Relaxed surfaces of Sr2Pt6Al (C2/m)

Miller indices refer to the conventional cell with roughly a = 9.8 Å, b = 5.7 Å, c = 6.3 Å, beta = 104.3°. A slab's termination, or an adsorbate's site, needn't be the most stable one. Unless it was free, the lattice is the bulk crystal's, which may come from another functional.

A (001) slab (3 Al, 18 Pt and 6 Sr atoms), relaxed in r2SCAN+rVV10:
27
Lattice="5.5986 0 0 2.7751 4.8624 0 0 0 31.7371" pbc="T T F"
Pt 2.871 0.054 7.748
Pt 1.47 2.467 7.748
Pt 0.089 0.052 7.763
Sr 4.27 2.479 8.785
Al 7.044 4.09 9.673
Sr 1.476 0.857 10.496
Pt 4.284 0.895 11.619
Pt 2.901 3.277 11.619
Pt 5.679 3.298 11.637
Pt 5.739 1.672 13.906
Pt 7.113 4.13 13.893
Pt 4.297 4.156 13.906
Sr 2.949 1.713 14.999
Al 5.741 3.334 15.869
Sr 0.159 0.092 16.738
Pt 2.968 0.133 17.831
Pt 1.587 2.511 17.831
Pt 4.369 2.537 17.844
Pt 4.423 0.91 20.118
Pt 2.983 3.391 20.118
Pt 5.803 3.37 20.1
Sr 1.632 0.948 21.241
Al 4.438 2.577 22.064
Sr 7.212 4.188 22.952
Pt 3.019 1.753 23.975
Pt 5.836 1.751 23.989
Pt 4.414 4.2 23.989

A (100) slab (3 Al, 18 Pt and 6 Sr atoms), relaxed in r2SCAN+rVV10:
27
Lattice="5.6227 0 0 0 6.3863 0 0 0 27.5246" pbc="T T F"
Sr 0 0.218 7.43
Pt 1.354 3.514 7.849
Pt 4.269 3.514 7.849
Pt 2.811 1.257 8.187
Al 2.811 5.249 8.969
Pt 2.811 2.99 10.245
Pt 1.344 0.52 10.313
Pt 4.279 0.52 10.313
Sr 0 4.015 10.423
Sr 2.811 5.316 12.393
Pt 1.42 2.356 12.496
Pt 4.203 2.356 12.496
Pt 0 6.348 12.681
Al 0 4.078 13.762
Pt 0 1.809 14.843
Pt 1.42 5.801 15.029
Pt 4.203 5.801 15.029
Sr 2.811 2.841 15.132
Sr 0 4.142 17.102
Pt 1.344 1.25 17.212
Pt 4.279 1.25 17.212
Pt 2.811 5.167 17.28
Al 2.811 2.908 18.555
Pt 2.811 0.514 19.337
Pt 1.354 4.643 19.676
Pt 4.269 4.643 19.676
Sr 0 1.552 20.095

A (021) slab (5 Al, 30 Pt and 10 Sr atoms), relaxed in r2SCAN+rVV10:
45
Lattice="7.5756 0 0 3.3328 8.704 0 0 0 27.2659" pbc="T T F"
Pt 3.397 1.61 7.904
Sr 9.926 6.375 7.936
Pt 6.836 4.2 8.206
Pt 4.923 8.416 8.384
Sr 6.643 1.321 8.636
Al 4.388 3.759 8.57
Pt 7.482 7.898 8.945
Pt 1.845 3.554 8.953
Pt 5.23 6.004 9.312
Pt 7.933 5.497 10.253
Pt 3.69 7.971 10.626
Pt 5.809 3.584 10.665
Sr 3.339 1.49 10.754
Al 8.817 7.697 11.025
Sr 3.306 5.112 11.415
Pt 8.433 3.059 11.55
Pt 6.279 7.333 11.576
Pt 6.398 1.198 11.832
Pt 1.394 0.603 12.844
Pt 4.827 3.124 13.134
Pt 10.25 7.455 13.167
Sr 7.766 5.388 13.294
Al 2.324 2.826 13.633
Sr 4.458 0.265 13.972
Pt 7.397 2.528 14.132
Pt 5.307 6.902 14.099
Pt 3.254 5.05 14.421
Pt 5.826 4.454 15.434
Pt 3.791 2.593 15.716
Pt 9.278 7.024 15.69
Sr 1.343 0.541 15.851
Al 6.74 6.659 16.241
Sr 8.885 4.163 16.512
Pt 6.415 2.068 16.601
Pt 4.291 6.386 16.64
Pt 4.291 0.155 17.013
Pt 10.327 8.353 17.954
Pt 2.804 2.098 18.313
Pt 8.075 6.459 18.321
Sr 5.581 4.331 18.63
Al 7.836 1.894 18.696
Pt 3.058 5.941 18.882
Pt 5.388 1.453 19.06
Sr 5.631 7.982 19.33
Pt 8.827 4.043 19.362

A (110) slab (3 Al, 18 Pt and 6 Sr atoms), relaxed in r2SCAN+rVV10:
27
Lattice="5.5986 0 0 -1.3163 6.2491 0 0 0 28.8249" pbc="T T F"
Sr 4.263 5.168 7.707
Pt 1.425 3.834 7.873
Pt 1.417 1.449 9.097
Pt 4.22 1.43 9.065
Al 1.455 5.676 9.536
Pt -0.011 3.597 10.157
Pt 2.879 3.63 10.153
Sr 5.555 0.069 11.308
Pt 2.758 1.145 11.528
Pt 4.231 3.326 12.529
Sr 1.439 4.4 12.691
Pt 1.379 0.853 13.851
Pt 4.173 0.851 13.872
Al 4.234 5.06 14.412
Pt 0.012 3.019 14.953
Pt 2.807 3.017 14.974
Sr 1.431 5.719 16.134
Pt -0.046 0.545 16.296
Pt 1.427 2.725 17.297
Sr 4.23 3.801 17.517
Pt 1.307 0.241 18.672
Pt 4.197 0.273 18.668
Al 1.414 4.444 19.289
Pt 2.769 2.421 19.727
Pt -0.035 2.441 19.76
Pt 2.76 0.036 20.952
Sr 4.205 4.952 21.117

A (31-2) slab (5 Al, 30 Pt and 10 Sr atoms), relaxed in r2SCAN+rVV10:
45
Lattice="7.5756 0 0 1.0085 9.6725 0 0 0 26.8316" pbc="T T F"
Pt 2.527 7.813 7.927
Sr 1.044 3.118 8.114
Pt 6.116 9.367 8.824
Pt 2.476 0.481 8.912
Pt 5.582 4.151 8.941
Pt 3.135 5.399 8.874
Al 1.062 9.555 8.862
Sr 7.277 6.611 9.046
Pt 6.293 1.814 9.83
Pt 3.483 2.789 9.918
Sr 3.132 7.802 10.714
Pt 7.266 4.135 10.976
Al 2.143 4.646 11.045
Pt 7.686 8.939 11.074
Pt 4.119 0.408 11.224
Pt 4.667 5.269 11.222
Sr 1.08 1.528 11.582
Pt 8.219 6.466 12.097
Pt 5.632 7.552 12.347
Sr 4.259 2.865 12.904
Pt 1.165 3.984 13.309
Pt 1.654 8.78 13.317
Al 4.173 9.37 13.416
Pt 5.684 0.288 13.515
Pt 6.173 5.084 13.522
Sr 3.079 6.204 13.927
Pt 1.706 1.516 14.485
Pt 6.694 2.603 14.735
Sr 6.258 7.541 15.249
Pt 2.671 3.799 15.61
Pt 3.219 8.661 15.608
Pt 7.228 0.129 15.758
Al 5.195 4.423 15.786
Pt 7.648 4.933 15.856
Sr 4.206 1.267 16.117
Pt 3.855 6.279 16.913
Pt 1.045 7.254 17.001
Sr 7.637 2.458 17.786
Pt 1.756 4.917 17.891
Pt 4.862 8.587 17.92
Pt 4.203 3.67 17.957
Al 7.285 9.186 17.97
Pt 2.23 9.374 18.008
Sr 6.294 5.951 18.718
Pt 4.811 1.256 18.905

A (311) slab (5 Al, 30 Pt and 10 Sr atoms), relaxed in r2SCAN+rVV10:
45
Lattice="8.5088 0 0 3.8015 8.5097 0 0 0 26.9163" pbc="T T F"
Pt 4.004 5.819 7.947
Sr 5.46 1.054 8.136
Al 10.328 6.349 8.843
Pt 5.769 4.076 8.884
Pt 8.412 4.712 8.94
Pt 11.976 8.3 8.94
Pt 2.365 0.066 9.001
Sr 2.409 3.119 9.065
Pt 8.161 7.161 9.836
Pt 7.679 2.27 9.903
Sr 4.514 6.114 10.739
Pt 3.779 1.116 11.015
Al 5.433 2.961 11.067
Pt 9.93 5.32 11.123
Pt 1.007 0.615 11.227
Pt 7.15 4.831 11.298
Sr 10.24 8.287 11.595
Pt 3.194 3.582 12.162
Pt 6.724 7.315 12.362
Sr 8.242 2.656 12.957
Pt 5.115 1.802 13.336
Pt 2.743 6.074 13.388
Pt 2.368 1.301 13.528
Al 4.456 7.942 13.458
Pt 8.504 5.573 13.58
Sr 5.377 4.719 13.959
Pt 6.895 0.06 14.555
Pt 1.917 3.793 14.754
Sr 7.181 7.597 15.322
Pt 6.469 2.544 15.618
Pt 4.104 6.76 15.689
Pt 3.689 2.055 15.794
Al 8.186 4.414 15.849
Pt 9.841 6.259 15.901
Sr 0.596 1.26 16.177
Pt 5.94 5.105 17.013
Pt 5.458 0.213 17.08
Sr 2.702 4.255 17.851
Pt 11.254 7.309 17.915
Pt 5.207 2.663 17.977
Pt 7.85 3.299 18.032
Pt 5.445 7.585 17.976
Al 3.292 1.026 18.074
Sr 8.159 6.321 18.781
Pt 1.107 1.556 18.969

A (42-1) slab (6 Al, 36 Pt and 12 Sr atoms), relaxed in r2SCAN+rVV10:
54
Lattice="7.5756 0 0 -0.8405 12.2225 0 0 0 25.5495" pbc="T T F"
Sr 0.24 9.03 7.602
Pt 5.959 6.204 7.896
Pt 1.703 11.876 7.858
Pt 3.689 2.056 8.02
Sr 6.634 3.203 8.387
Al -0.656 12.174 8.418
Pt 5.336 0.123 8.556
Pt 3.27 9.899 8.756
Pt 0.787 6.365 8.884
Sr 3.342 4.862 9.168
Pt 1.476 1.705 9.558
Pt 4.774 7.821 9.552
Pt 5.899 10.318 9.667
Al 2.331 7.977 10.01
Pt 6.345 5.604 10.463
Pt 4.052 2.149 10.567
Pt -0.183 8.26 10.612
Sr 1.333 11.122 10.653
Sr 6.487 0.572 11.346
Pt 0.361 3.46 11.252
Pt 1.471 6.088 11.446
Pt 3.797 9.648 11.457
Al 5.479 3.73 11.818
Pt 1.982 1.382 12.304
Pt 2.956 4.001 12.271
Sr 4.398 6.866 12.357
Pt 6.416 10.07 12.424
Pt 6.886 5.382 13.125
Pt 4.585 1.848 13.246
Sr 1.328 8.587 13.193
Pt 2.77 11.451 13.279
Al 0.248 11.723 13.732
Pt 1.93 5.805 14.092
Pt 4.255 9.365 14.104
Sr 0.08 2.658 14.204
Pt 5.365 11.992 14.298
Sr 4.394 4.33 14.896
Pt 5.91 7.192 14.937
Pt 2.515 1.081 14.983
Pt -0.619 9.849 15.086
Al 3.396 7.475 15.539
Pt -0.173 5.134 15.882
Pt 5.091 1.524 15.991
Pt 0.953 7.631 15.997
Sr 2.385 10.59 16.382
Pt 4.94 9.087 16.666
Pt 2.456 5.553 16.794
Pt 1.232 3.107 16.993
Al 6.382 3.278 17.132
Sr 7.509 0.027 17.163
Pt 2.878 1.174 17.529
Pt 4.024 3.576 17.691
Pt -0.232 9.248 17.654
Sr 5.486 6.422 17.947

A (111) slab (3 Al, 18 Pt and 6 Sr atoms), relaxed in r2SCAN+rVV10:
27
Lattice="5.5986 0 0 1.5072 8.3742 0 0 0 26.235" pbc="T T F"
Sr 2.662 0.289 7.891
Pt 5.693 3.135 8.842
Pt 5.423 0.511 8.908
Pt 2.803 3.185 8.897
Al 4.256 5.103 9.488
Pt 5.626 7.032 10.17
Pt 2.885 7.074 10.173
Pt 1.528 1.52 10.666
Sr 1.465 4.682 11.267
Sr 4.296 2.32 11.365
Pt 4.263 5.437 12.064
Pt 1.529 8.167 12.36
Pt 4.355 8.208 12.375
Al 1.459 1.84 13.118
Pt 5.669 3.847 13.86
Pt 2.896 3.887 13.875
Pt 5.76 6.617 14.171
Sr 4.22 1.36 14.87
Sr 2.96 7.373 14.968
Pt 1.389 2.161 15.569
Pt 1.54 4.98 16.062
Pt 4.397 5.023 16.065
Al 5.768 6.951 16.747
Pt 0.114 0.495 17.338
Pt 3.093 3.169 17.327
Pt 2.823 0.545 17.393
Sr 5.854 3.391 18.344

A (131) slab (6 Al, 36 Pt and 12 Sr atoms), relaxed in r2SCAN+rVV10:
54
Lattice="7.5756 0 0 0.168 12.8061 0 0 0 25.8271" pbc="T T F"
Sr 6.722 11.088 7.662
Pt 3.634 8.917 8.233
Pt 0.206 6.276 8.414
Pt 4.067 12.395 8.353
Al 1.181 8.519 8.632
Pt 1.949 10.863 8.949
Sr 3.478 2.447 9.145
Pt 6.222 8.376 9.083
Sr 3.482 6.155 9.158
Pt 6.006 4.486 9.265
Pt 0.342 0.124 9.825
Pt 0.986 4.112 9.882
Pt 4.766 10.47 10.087
Al 5.463 0.015 10.283
Pt 6.435 2.284 10.594
Pt 2.62 8.718 10.748
Pt 3.095 12.603 10.866
Sr 0.179 6.718 11.237
Sr 7.709 10.378 11.248
Pt 4.776 4.556 11.525
Pt 1.454 1.969 11.586
Pt 5.294 8.391 11.749
Al 2.327 4.298 11.938
Pt 3.218 6.618 12.321
Pt 6.922 0.244 12.448
Pt 7.367 4.066 12.554
Sr 4.435 1.862 12.802
Sr 4.624 11.026 13.025
Pt 1.692 8.822 13.273
Pt 2.137 12.644 13.379
Pt 5.842 6.27 13.506
Al 6.732 8.59 13.889
Pt 3.765 4.497 14.078
Pt 7.606 10.919 14.241
Pt 4.284 8.332 14.302
Sr 1.35 2.51 14.579
Sr 1.305 6.17 14.59
Pt 5.964 0.285 14.961
Pt 6.44 4.17 15.079
Pt 2.624 10.605 15.233
Al 3.428 0.067 15.544
Pt 4.293 2.419 15.74
Pt 0.498 8.776 15.945
Pt 1.142 12.765 16.002
Pt 3.053 8.402 16.562
Pt 2.837 4.513 16.744
Sr 5.577 6.733 16.669
Sr 5.581 10.441 16.682
Pt 7.11 2.025 16.878
Al 0.303 4.369 17.195
Pt 1.277 6.612 17.413
Pt 4.993 0.493 17.474
Pt 5.425 3.971 17.594
Sr 2.338 1.8 18.165

A (010) slab (4 Al, 24 Pt and 8 Sr atoms), relaxed in r2SCAN+rVV10:
36
Lattice="6.3863 0 0 2.3079 9.404 0 0 0 26.7018" pbc="T T F"
Pt 4.101 8.309 7.947
Pt 5.707 6.178 8.008
Sr 2.439 5.989 8.847
Sr 6.116 3.248 8.886
Pt 2.238 1.156 9.249
Pt 6.461 8.426 9.234
Al 2.319 9.327 9.271
Pt 2.848 3.381 10.512
Pt 4.658 1.277 10.585
Pt 5.864 5.892 10.555
Pt 4.02 8.074 10.652
Pt 5.276 3.586 11.88
Al 1.186 4.676 11.873
Pt 3.436 5.752 11.889
Sr 1.222 1.363 11.99
Sr 7.496 8.015 11.98
Pt 5.864 5.96 13.331
Pt 4.071 8.13 13.329
Pt 4.71 1.258 13.371
Pt 2.917 3.428 13.373
Sr 6.342 3.313 14.722
Sr 2.376 6.065 14.711
Pt 2.282 1.05 14.813
Pt 6.43 8.288 14.822
Al 2.34 9.378 14.829
Pt 4.71 1.19 16.147
Pt 2.866 3.372 16.05
Pt 5.812 5.979 16.117
Pt 4.002 8.083 16.19
Al 1.165 4.625 17.431
Pt 5.307 3.724 17.468
Pt 3.392 5.858 17.453
Sr 7.27 7.95 17.816
Sr 1.285 1.287 17.854
Pt 4.553 1.476 18.694
Pt 2.947 3.607 18.755

A (31-3) slab (6 Al, 36 Pt and 12 Sr atoms), relaxed in r2SCAN+rVV10:
54
Lattice="9.7249 0 0 4.0629 9.4107 0 0 0 27.5661" pbc="T T F"
Pt 12.144 8.083 7.917
Sr 7.278 8.949 8.337
Pt 9.763 7.159 8.746
Pt 4.852 7.079 8.755
Al 13.701 9.351 9.258
Pt 7.284 6.1 9.508
Sr 6.562 0.879 9.677
Pt 9.214 2.354 9.803
Pt 3.932 2.316 9.89
Pt 4.918 4.846 10.36
Pt 9.669 4.949 10.438
Sr 12.148 6.698 10.427
Pt 1.69 1.176 10.565
Al 8.907 7.362 10.999
Pt 2.351 3.891 11.385
Pt 4.07 0.241 11.526
Pt 8.925 0.25 11.612
Sr 5.707 7.832 11.606
Sr 7.329 4.632 12.183
Pt 4.975 2.783 12.324
Pt 9.749 2.842 12.396
Pt 10.6 8.658 12.431
Al 4.062 5.112 12.804
Pt 7.327 1.828 13.316
Pt 3.285 7.543 13.327
Pt 8.13 7.583 13.381
Sr 10.555 5.808 13.52
Sr 2.502 2.487 14.047
Pt 4.928 0.712 14.185
Pt 9.773 0.752 14.24
Pt 5.731 6.467 14.25
Al 8.995 3.183 14.762
Pt 6.52 9.048 15.135
Pt 3.309 5.453 15.17
Pt 8.083 5.512 15.242
Sr 5.728 3.663 15.383
Sr 7.35 0.463 15.96
Pt 4.133 8.045 15.954
Pt 8.987 8.054 16.04
Pt 10.707 4.404 16.182
Al 4.151 0.933 16.567
Pt 11.368 7.119 17.002
Sr 0.91 1.597 17.139
Pt 3.389 3.346 17.128
Pt 8.14 3.449 17.206
Pt 9.126 5.979 17.676
Pt 3.844 5.941 17.763
Sr 6.496 7.416 17.889
Pt 5.774 2.195 18.058
Al 13.145 8.354 18.308
Pt 3.294 1.136 18.82
Pt 8.206 1.216 18.812
Sr 9.843 8.757 19.229
Pt 0.914 0.212 19.649

A (11-1) slab (3 Al, 18 Pt and 6 Sr atoms), relaxed in r2SCAN+rVV10:
27
Lattice="5.5986 0 0 1.4588 7.4338 0 0 0 27.0493" pbc="T T F"
Pt 1.412 1.304 7.848
Pt 4.179 1.274 7.875
Sr 4.249 5.717 8.327
Pt 1.418 4.908 9.325
Al 1.482 7.401 9.352
Pt 5.592 2.656 9.761
Sr 2.782 1.603 10.388
Pt 2.861 6.273 11.175
Pt 5.587 6.297 11.187
Pt 1.388 3.888 11.82
Pt 4.19 3.898 11.762
Sr 5.592 1.071 12.627
Pt 2.787 0.122 13.218
Al 2.775 2.68 13.525
Pt 2.763 5.239 13.831
Sr 5.557 4.29 14.422
Pt 4.162 1.473 15.229
Pt 1.361 1.463 15.287
Pt 1.422 6.498 15.863
Pt 4.148 6.522 15.874
Sr 2.768 3.758 16.661
Pt 5.556 2.705 17.289
Pt 4.132 0.453 17.725
Al 5.527 5.394 17.698
Sr 2.76 7.078 18.723
Pt 1.371 4.087 19.174
Pt 4.138 4.057 19.201

A (210) slab (6 Al, 36 Pt and 12 Sr atoms), relaxed in r2SCAN+rVV10:
54
Lattice="6.3863 0 0 2.3079 14.6593 0 0 0 26.064" pbc="T T F"
Sr 5.256 5.547 7.718
Pt 2.361 9.096 7.947
Pt 3.35 3.396 8.578
Pt 4.638 10.401 8.624
Pt 1.637 6.655 8.704
Al 6.419 8.618 8.659
Pt 3.028 14.239 8.881
Sr 7.733 11.671 8.979
Sr 3.981 0.495 9.227
Pt 4.185 7.836 9.442
Pt 1.038 4.224 9.615
Pt 4.687 12.582 10.136
Pt 0.487 1.691 10.321
Al 5.163 3.503 10.315
Pt 3.465 5.421 10.354
Pt 1.732 8.917 10.546
Pt 2.927 2.757 11.191
Sr 6.439 6.494 11.229
Pt 2.269 13.576 11.276
Sr 5.178 9.879 11.436
Pt 2.363 0.188 11.894
Al 6.362 12.932 11.977
Pt 8.078 11.037 12.128
Pt 3.536 7.469 12.159
Pt 6.897 3.756 12.283
Sr 5.287 1.308 12.792
Pt 4.112 12.225 12.9
Pt 7.506 8.481 13.164
Sr 4.024 4.74 13.272
Pt 2.414 2.291 13.781
Pt 3.54 9.67 13.936
Pt 8.082 13.237 13.905
Al 5.256 7.774 14.087
Pt 6.948 5.859 14.17
Sr 6.44 10.828 14.628
Pt 2.963 7.13 14.788
Sr 5.18 14.212 14.835
Pt 6.384 3.29 14.873
Pt 3.501 11.79 15.518
Pt 5.846 0.627 15.71
Al 4.148 2.545 15.749
Pt 2.437 4.357 15.743
Pt 6.931 8.125 15.928
Pt 1.886 1.824 16.449
Pt 7.434 12.871 16.622
Sr 5.33 5.553 16.837
Sr 3.885 9.035 17.086
Pt 2.204 6.468 17.183
Pt 6.981 10.306 17.44
Al 5.199 12.089 17.405
Pt 3.595 14.052 17.36
Pt 5.961 2.651 17.487
Pt 2.871 11.611 18.117
Sr 4.054 0.5 18.346
